Relaxed crystal structures

K3Cu3As2 (R-3m), relaxed in PBE:
{"group": "R-3m", "cell": {"a": 5.844, "c": 20.624}, "sites": [["K", "3b", 0, 0, 0.5], ["K", "6c", 0, 0, 0.0892], ["Cu", "9e", 0.5, 0, 0], ["As", "6c", 0, 0, 0.2532]]}

Cs3Cu3As2 (R-3m), relaxed in PBE:
{"group": "R-3m", "cell": {"a": 6.423, "c": 21.194}, "sites": [["Cs", "3b", 0, 0, 0.5], ["Cs", "6c", 0, 0, 0.0897], ["Cu", "9e", 0.5, 0, 0], ["As", "6c", 0, 0, 0.2649]]}

CsK2Cu3As2 (R-3m), relaxed in PBE:
{"group": "R-3m", "cell": {"a": 5.954, "c": 21.092}, "sites": [["Cs", "3b", 0, 0, 0.5], ["K", "6c", 0, 0, 0.0875], ["Cu", "9e", 0.5, 0, 0], ["As", "6c", 0, 0, 0.2565]]}

CuGaBr4 (I-4), relaxed in PBE:
{"group": "I-4", "cell": {"a": 6.154, "c": 10.613}, "sites": [["Ga", "2a", 0, 0, 0], ["Cu", "2c", 0, 0.5, 0.25], ["Br", "8g", 0.2154, 0.2382, 0.1261]]}

CuInI4 (I-4), relaxed in PBE:
{"group": "I-4", "cell": {"a": 6.73, "c": 11.839}, "sites": [["In", "2a", 0, 0, 0], ["Cu", "2c", 0, 0.5, 0.25], ["I", "8g", 0.2257, 0.2588, 0.1321]]}

CuGaCl4 (I-4), relaxed in PBE:
{"group": "I-4", "cell": {"a": 5.864, "c": 10.099}, "sites": [["Ga", "2a", 0, 0, 0], ["Cu", "2c", 0, 0.5, 0.25], ["Cl", "8g", 0.2053, 0.2364, 0.1243]]}

CuInBr4 (I-4), relaxed in PBE:
{"group": "I-4", "cell": {"a": 6.293, "c": 11.115}, "sites": [["In", "2a", 0, 0, 0], ["Cu", "2c", 0, 0.5, 0.25], ["Br", "8g", 0.221, 0.2563, 0.1303]]}
